Relaxed crystal structures

Ag3VO4 (P213), relaxed in r2SCAN:
{"group": "P2_13", "cell": {"a": 7.662}, "sites": [["Ag", "4a", 0.2826, 0.2826, 0.2826], ["Ag", "4a", 0.532, 0.532, 0.532], ["Ag", "4a", 0.7507, 0.7507, 0.7507], ["V", "4a", -0.0062, -0.0062, -0.0062], ["O", "4a", 0.1205, 0.1205, 0.1205], ["O", "12b", 0.039, 0.038, 0.7763]]}

Ag3VO4 (P-421c), relaxed in r2SCAN:
{"group": "P-42_1c", "cell": {"a": 6.086, "c": 6.124}, "sites": [["Ag", "4d", 0, 0.5, 0.3134], ["Ag", "2b", 0, 0, 0.5], ["V", "2a", 0, 0, 0], ["O", "8e", 0.1779, 0.1466, 0.1652]]}

Ag3VO4 (P21212), relaxed in r2SCAN:
{"group": "P2_12_12", "cell": {"a": 5.722, "b": 6.766, "c": 5.83}, "sites": [["Ag", "2a", 0, 0, 0.2058], ["Ag", "4c", 0.0086, 0.2348, 0.7548], ["V", "2b", 0, 0.5, 0.2976], ["O", "4c", 0.1033, 0.3107, 0.1246], ["O", "4c", 0.2198, 0.5846, 0.4729]]}

Ag3VO4 (P212121), relaxed in HSEsol:
{"group": "P2_12_12_1", "cell": {"a": 7.595, "b": 8.594, "c": 7.024}, "sites": [["Ag", "4a", 0.0276, 0.0418, 0.473], ["Ag", "4a", 0.2291, 0.2912, 0.2314], ["Ag", "4a", 0.6823, 0.7434, 0.696], ["V", "4a", 0.0081, -0.0072, -0.0525], ["O", "4a", 0.0339, 0.098, 0.1581], ["O", "4a", 0.1102, 0.0861, 0.7647], ["O", "4a", 0.7915, -0.0226, 0.8939], ["O", "4a", 0.0968, 0.8162, -0.0315]]}

Ag3VO4 (Cc), relaxed in HSEsol:
{"group": "Cc", "cell": {"a": 9.09, "b": 8.019, "c": 6.441, "beta": 90.52}, "sites": [["Ag", "4a", 0.0427, 0.2571, 0.5], ["Ag", "4a", 0.2159, 0.9782, 0.3117], ["Ag", "4a", 0.2513, 0.4716, 0.175], ["V", "4a", -0.0299, 0.2762, 0.0117], ["O", "4a", 0.123, 0.2542, 0.1736], ["O", "4a", -0.0049, 0.1493, 0.8005], ["O", "4a", -0.0602, 0.4723, 0.9329], ["O", "4a", 0.8193, 0.217, 0.1448]]}

Ag3VO4 (Pna21), relaxed in HSEsol:
{"group": "Pna2_1", "cell": {"a": 7.599, "b": 8.623, "c": 6.817}, "sites": [["Ag", "4a", 0.2801, 0.971, 0.5], ["Ag", "4a", 0.5009, 0.7426, 0.2167], ["Ag", "4a", 0.5146, 0.7487, 0.7797], ["V", "4a", 0.2326, 0.0097, 0.0002], ["O", "4a", 0.3768, 0.9841, 0.1901], ["O", "4a", 0.2686, 0.8721, 0.8187], ["O", "4a", 0.2619, 0.1878, 0.907], ["O", "4a", 0.0236, 0.9969, 0.0861]]}

Ag3VO4 (P212121), relaxed in HSEsol:
{"group": "P2_12_12_1", "cell": {"a": 6.26, "b": 6.278, "c": 12.114}, "sites": [["Ag", "4a", 0.2137, 0.132, 0.13], ["Ag", "4a", 0.2696, 0.489, 0.966], ["Ag", "4a", 0.7776, 0.9408, 0.7806], ["V", "4a", 0.2525, 0.9913, 0.8773], ["O", "4a", 0.3684, 0.1642, 0.9724], ["O", "4a", 0.1377, 0.79, 0.9451], ["O", "4a", 0.4407, 0.8992, 0.7866], ["O", "4a", 0.065, 0.1255, 0.8045]]}

Ag3VO4 (P212121), relaxed in r2SCAN:
{"group": "P2_12_12_1", "cell": {"a": 5.948, "b": 5.791, "c": 13.62}, "sites": [["Ag", "4a", 0.2756, 0.0001, 0.0961], ["Ag", "4a", 0.3047, 0.5138, 0.9981], ["Ag", "4a", 0.7161, 0.9403, 0.7654], ["V", "4a", 0.2229, 0.9744, 0.8595], ["O", "4a", 0.3997, 0.0776, 0.949], ["O", "4a", 0.1873, 0.6795, 0.8674], ["O", "4a", 0.3367, 0.0443, 0.7459], ["O", "4a", 0.9646, 0.1098, 0.8695]]}

Ag3VO4 (P21/c), relaxed in HSEsol:
{"group": "P2_1/c", "cell": {"a": 5.897, "b": 5.976, "c": 13.46, "beta": 89.43}, "sites": [["Ag", "4e", 0.2444, 0.2825, 0.1523], ["Ag", "4e", 0.2528, 0.8057, 0.2515], ["Ag", "4e", 0.8071, 0.2167, 1.0017], ["V", "4e", 0.7098, 0.7271, 0.1104], ["O", "4e", 0.8094, 0.9008, 0.199], ["O", "4e", 0.4256, 0.6806, 0.1242], ["O", "4e", 0.7647, 0.84, 0.996], ["O", "4e", 0.8516, 0.4786, 0.1174]]}

Ag3VO4 (C2), relaxed in r2SCAN:
{"group": "C2", "cell": {"a": 21.718, "b": 5.886, "c": 5.793, "beta": 107.13}, "sites": [["Ag", "2b", 0, 0.476, 0.5], ["Ag", "4c", 0.1667, 0.907, 0.1829], ["Ag", "4c", 0.251, 0.4172, 0.2402], ["Ag", "4c", 0.0699, 0.8991, 0.5851], ["Ag", "4c", 0.0731, 0.4487, 0.0266], ["V", "2a", 0, -0.0231, 0], ["V", "4c", 0.1665, 0.3658, 0.6282], ["O", "4c", 0.0674, 0.8146, 0.1453], ["O", "4c", 0.0179, 0.1472, 0.7888], ["O", "4c", 0.2358, 0.5017, 0.7909], ["O", "4c", 0.1021, 0.5266, 0.653], ["O", "4c", 0.1623, 0.3323, 0.3283], ["O", "4c", 0.1617, 0.1032, 0.7516]]}
